Relaxed structures: F-43m ZnTe(110) on F-43m AlAs(100)

6 cells of ZnTe(110) on 10 of AlAs(100), with [1-10] along [02-1]; the film is strained by +4.1% and −1.8% in the plane and −1.3% along its normal. The learned potential PET-MAD placed the film on the substrate, for up to three pairs of terminations. DFT then relaxed up to 6 Å on each side of the interface, with the rest of the substrate held and the rest of the film rigid, and the same atoms of each slab alone.

The strained slab of F-43m ZnTe(110) alone (54 Te and 54 Zn atoms), relaxed in r2SCAN+rVV10:
108
Lattice="-4.0073 12.0219 0 -12.0219 -4.0073 0 0 0 30.72" pbc="T T F"
Te -8.888 -2.674 6.715
Te -2.878 -0.671 6.715
Te -10.226 1.333 6.714
Te -4.215 3.335 6.714
Te -11.562 5.34 6.715
Te -5.551 7.343 6.715
Zn -2.35 1.731 7.449
Zn -5.022 9.746 7.449
Zn -8.361 -0.272 7.45
Zn -9.697 3.735 7.45
Zn -3.687 5.738 7.45
Zn -11.031 7.742 7.45
Zn -10.243 -3.122 8.923
Zn -4.233 -1.118 8.924
Zn -11.579 0.887 8.923
Zn -5.569 2.89 8.923
Zn -12.915 4.893 8.923
Zn -6.904 6.897 8.923
Te -12.423 -1.622 9.019
Te -6.413 0.381 9.019
Te -13.76 2.386 9.019
Te -7.749 4.388 9.019
Te -15.095 6.391 9.019
Te -9.084 8.396 9.02
Te -8.773 -2.634 11.102
Te -2.761 -0.631 11.102
Zn -7.929 -0.127 11.14
Te -10.108 1.373 11.102
Zn -1.917 1.877 11.139
Te -4.097 3.376 11.102
Zn -9.265 3.88 11.139
Te -11.444 5.38 11.102
Zn -3.254 5.884 11.14
Te -5.433 7.384 11.102
Zn -10.601 7.888 11.14
Zn -4.589 9.891 11.139
Zn -10.252 -3.13 13.236
Te -12.43 -1.63 13.235
Zn -4.242 -1.126 13.236
Te -6.419 0.373 13.235
Zn -11.588 0.877 13.236
Te -13.765 2.377 13.235
Zn -5.577 2.881 13.236
Te -7.754 4.381 13.235
Zn -12.924 4.885 13.236
Te -15.101 6.384 13.235
Zn -6.913 6.888 13.236
Te -9.09 8.388 13.235
Te -8.756 -2.632 15.359
Te -2.745 -0.628 15.359
Zn -7.915 -0.124 15.36
Te -10.092 1.375 15.359
Zn -1.904 1.879 15.36
Te -4.081 3.379 15.359
Zn -9.251 3.883 15.36
Te -11.428 5.383 15.359
Zn -3.24 5.887 15.36
Te -5.417 7.386 15.359
Zn -10.586 7.89 15.36
Zn -4.575 9.894 15.36
Zn -10.252 -3.13 17.484
Te -12.43 -1.63 17.483
Zn -4.242 -1.126 17.484
Te -6.419 0.373 17.483
Zn -11.588 0.877 17.484
Te -13.765 2.377 17.483
Zn -5.577 2.881 17.484
Te -7.754 4.381 17.483
Zn -12.924 4.885 17.484
Te -15.101 6.384 17.483
Zn -6.913 6.888 17.484
Te -9.09 8.388 17.483
Te -8.769 -2.634 19.615
Te -2.758 -0.63 19.615
Zn -7.925 -0.126 19.58
Te -10.104 1.374 19.615
Zn -1.914 1.878 19.58
Te -4.093 3.377 19.615
Zn -9.26 3.881 19.58
Te -11.44 5.381 19.615
Zn -3.249 5.885 19.58
Te -5.429 7.385 19.615
Zn -10.596 7.889 19.58
Zn -4.585 9.892 19.58
Te -12.42 -1.621 21.701
Te -6.409 0.383 21.701
Te -13.756 2.387 21.701
Te -7.745 4.39 21.701
Te -15.091 6.394 21.701
Te -9.08 8.398 21.701
Zn -10.238 -3.119 21.798
Zn -4.227 -1.115 21.798
Zn -11.574 0.888 21.798
Zn -5.563 2.892 21.798
Zn -12.91 4.895 21.798
Zn -6.899 6.899 21.798
Zn -8.353 -0.269 23.271
Zn -2.342 1.734 23.271
Zn -9.689 3.738 23.271
Zn -3.678 5.742 23.271
Zn -11.024 7.745 23.271
Zn -5.014 9.749 23.271
Te -8.884 -2.673 24.006
Te -2.873 -0.669 24.006
Te -10.22 1.335 24.006
Te -4.209 3.338 24.006
Te -11.556 5.342 24.006
Te -5.545 7.346 24.006

The interface (70 Al, 70 As, 54 Te and 54 Zn atoms), relaxed in r2SCAN+rVV10:
248
Lattice="-4.0073 12.0219 0 -12.0219 -4.0073 0 0 0 50.4" pbc="T T F"
As -6.01 -0.279 6.672
As -10.018 0.286 6.674
As -2.003 0.286 6.674
As -10.017 3.728 6.672
As -2.002 3.728 6.672
As -14.025 4.293 6.674
As -6.011 4.293 6.674
As -14.024 7.735 6.672
As -6.01 7.735 6.672
As -10.018 8.3 6.674
Al -10.015 -2.001 6.85
Al -14.023 2.007 6.85
Al -6.008 2.007 6.85
Al -10.015 6.014 6.85
Al -6.008 10.021 6.85
Al -12.022 -0.003 8.144
Al -8.013 -0.002 8.144
Al -4.008 -0.003 8.144
Al -12.02 4.005 8.144
Al -8.015 4.005 8.144
Al -4.006 4.005 8.144
Al -12.022 8.012 8.144
Al -8.013 8.013 8.144
Al -4.008 8.012 8.144
Al -4.006 12.02 8.144
As -12.007 -2.007 9.594
As -8.03 -2.006 9.593
As -12.037 2.002 9.593
As -8 2 9.594
As -4.022 2.002 9.593
As -12.007 6.007 9.594
As -8.03 6.009 9.593
As -3.993 6.007 9.594
As -8 10.014 9.594
As -4.022 10.016 9.593
Al -10.018 -2.004 11.006
Al -6.011 -2.004 11.006
Al -10.018 2.004 11.006
Al -6.011 2.004 11.006
Al -2.004 2.004 11.006
Al -14.026 6.011 11.006
Al -10.018 6.011 11.006
Al -6.011 6.011 11.006
Al -2.004 6.011 11.006
Al -6.011 10.018 11.006
As -10.018 0 12.423
As -6.011 0 12.423
As -2.004 0 12.423
As -14.026 4.007 12.423
As -10.018 4.007 12.423
As -6.011 4.007 12.423
As -2.004 4.007 12.423
As -14.026 8.015 12.423
As -10.018 8.015 12.423
As -6.011 8.015 12.423
Al -12.022 0 13.84
Al -8.015 0 13.84
Al -4.007 0 13.84
Al 0 0 13.84
Al -12.022 4.007 13.84
Al -8.015 4.007 13.84
Al -4.007 4.007 13.84
Al -12.022 8.015 13.84
Al -8.015 8.015 13.84
Al -4.007 8.015 13.84
As -12.022 -2.004 15.257
As -8.015 -2.004 15.257
As -12.022 2.004 15.257
As -8.015 2.004 15.257
As -4.007 2.004 15.257
As -12.022 6.011 15.257
As -8.015 6.011 15.257
As -4.007 6.011 15.257
As -8.015 10.018 15.257
As -4.007 10.018 15.257
Al -10.018 -2.004 16.674
Al -6.011 -2.004 16.674
Al -10.018 2.004 16.674
Al -6.011 2.004 16.674
Al -2.004 2.004 16.674
Al -14.026 6.011 16.674
Al -10.018 6.011 16.674
Al -6.011 6.011 16.674
Al -2.004 6.011 16.674
Al -6.011 10.018 16.674
As -10.018 0 18.09
As -6.011 0 18.09
As -2.004 0 18.09
As -14.026 4.007 18.09
As -10.018 4.007 18.09
As -6.011 4.007 18.09
As -2.004 4.007 18.09
As -14.026 8.015 18.09
As -10.018 8.015 18.09
As -6.011 8.015 18.09
Al -12.022 0.044 19.502
Al -8.024 0.018 19.511
Al -4.008 0.001 19.494
Al -12.022 4.016 19.509
Al -8.02 4.002 19.497
Al -4.005 4.016 19.519
Al -16.022 8.004 19.489
Al -12.028 7.955 19.508
Al -8.02 7.985 19.531
Al -4.003 7.995 19.484
As -12.039 -1.994 20.83
As -8.086 -2.037 20.826
As -11.987 2.046 20.93
As -8.049 5.965 20.942
As -3.987 6.021 20.906
As -4.003 9.995 20.875
As -8.001 2.037 20.956
As -3.992 1.971 20.98
As -12.081 5.972 20.996
As -8.033 10.052 20.968
Al -6.173 -1.983 22.297
Al -10.075 -1.944 22.256
Al -14.002 2.077 22.343
Al -6 6.087 22.301
Al -10.007 1.901 22.397
Al -6.021 1.939 22.427
Al -1.895 2.015 22.368
Al -14.132 5.916 22.433
Al -10.048 6.004 22.394
Al -5.924 10.001 22.372
Al -3.99 -0.095 23.106
As -2.089 4.061 23.695
As -9.904 8.047 23.688
As -6.358 7.993 23.748
As -9.631 -0.107 23.759
As -5.657 4.109 23.778
As -14.379 8.085 23.762
As -6.186 -0.065 23.883
As -1.791 0 23.859
As -10.157 3.934 23.973
As -13.885 3.98 23.968
Al -12.111 7.712 24.341
Al -11.867 0.135 24.389
Al -7.85 3.56 24.384
Al -4.16 8.24 24.496
Zn -15.086 7.834 26.195
Zn -9.958 3.296 26.443
Zn -5.582 4.009 26.393
Te -7.467 2.167 26.643
Te -3.151 3.216 26.729
Te -8.643 8.136 26.731
Te -4.61 9.702 26.727
Te -12.66 6.893 26.826
Te -11.395 1.082 26.851
Zn -7.137 10.138 27.11
Zn -1.892 5.315 27.321
Zn -10.982 8.803 27.403
Te -11.983 -2.833 28.53
Te -5.922 5.811 28.593
Te -8.05 -1.356 28.794
Zn -10.629 -0.63 28.754
Te -3.998 -0.108 28.792
Zn -6.506 0.746 28.803
Te -9.947 4.597 28.768
Zn -4.568 8.061 28.85
Zn -2.479 2.039 28.893
Te -14.091 3.307 28.919
Zn -8.352 6.749 28.889
Zn -12.399 5.33 28.971
Zn -5.447 4.467 30.821
Zn -15.578 7.796 30.786
Te -10.974 0.886 30.9
Zn -13.474 1.718 30.946
Te -6.947 2.267 30.896
Zn -9.467 3.063 30.87
Te -13.07 6.928 30.932
Zn -11.552 9.09 30.903
Te -5.061 9.605 30.919
Zn -7.578 10.394 30.918
Te -2.954 3.572 30.965
Te -9.049 8.224 30.955
Te -12.008 -2.785 33.024
Te -8.001 -1.449 33.024
Zn -10.509 -0.608 33.026
Te -3.994 -0.114 33.024
Zn -6.502 0.728 33.026
Zn -2.494 2.063 33.026
Te -14.012 3.226 33.024
Te -10.005 4.561 33.024
Zn -12.512 5.403 33.026
Te -5.998 5.897 33.024
Zn -8.505 6.739 33.026
Zn -4.498 8.074 33.026
Te -11.007 0.888 35.148
Zn -13.514 1.729 35.15
Te -6.999 2.224 35.148
Zn -9.507 3.065 35.15
Te -2.992 3.56 35.148
Zn -5.5 4.401 35.15
Te -13.01 6.899 35.148
Zn -15.518 7.74 35.15
Te -9.003 8.235 35.148
Zn -11.511 9.076 35.15
Te -4.996 9.571 35.148
Zn -7.503 10.412 35.15
Te -12.008 -2.785 37.272
Te -8.001 -1.449 37.272
Zn -10.509 -0.608 37.274
Te -3.994 -0.114 37.272
Zn -6.502 0.728 37.274
Zn -2.494 2.063 37.274
Te -14.012 3.226 37.272
Te -10.005 4.561 37.272
Zn -12.512 5.403 37.274
Te -5.998 5.897 37.272
Zn -8.505 6.739 37.274
Zn -4.498 8.074 37.274
Te -11.005 0.876 39.405
Zn -13.513 1.72 39.369
Te -6.998 2.211 39.405
Zn -9.506 3.056 39.369
Te -2.99 3.547 39.405
Zn -5.498 4.391 39.369
Te -13.009 6.887 39.405
Zn -15.517 7.731 39.369
Te -9.001 8.222 39.405
Zn -11.509 9.066 39.369
Te -4.994 9.558 39.405
Zn -7.502 10.402 39.369
Te -12.018 -2.775 41.491
Te -8.011 -1.44 41.491
Te -4.003 -0.104 41.491
Te -14.022 3.235 41.491
Te -10.014 4.571 41.491
Te -6.007 5.907 41.491
Zn -10.52 -0.594 41.587
Zn -6.512 0.742 41.587
Zn -2.505 2.078 41.587
Zn -12.523 5.417 41.587
Zn -8.516 6.753 41.587
Zn -4.509 8.088 41.587
Zn -13.37 1.291 43.061
Zn -9.362 2.627 43.061
Zn -5.355 3.963 43.061
Zn -15.373 7.302 43.061
Zn -11.366 8.638 43.061
Zn -7.359 9.974 43.061
Te -10.966 0.76 43.796
Te -6.959 2.096 43.796
Te -2.952 3.432 43.796
Te -12.97 6.771 43.796
Te -8.963 8.107 43.796
Te -4.955 9.443 43.796
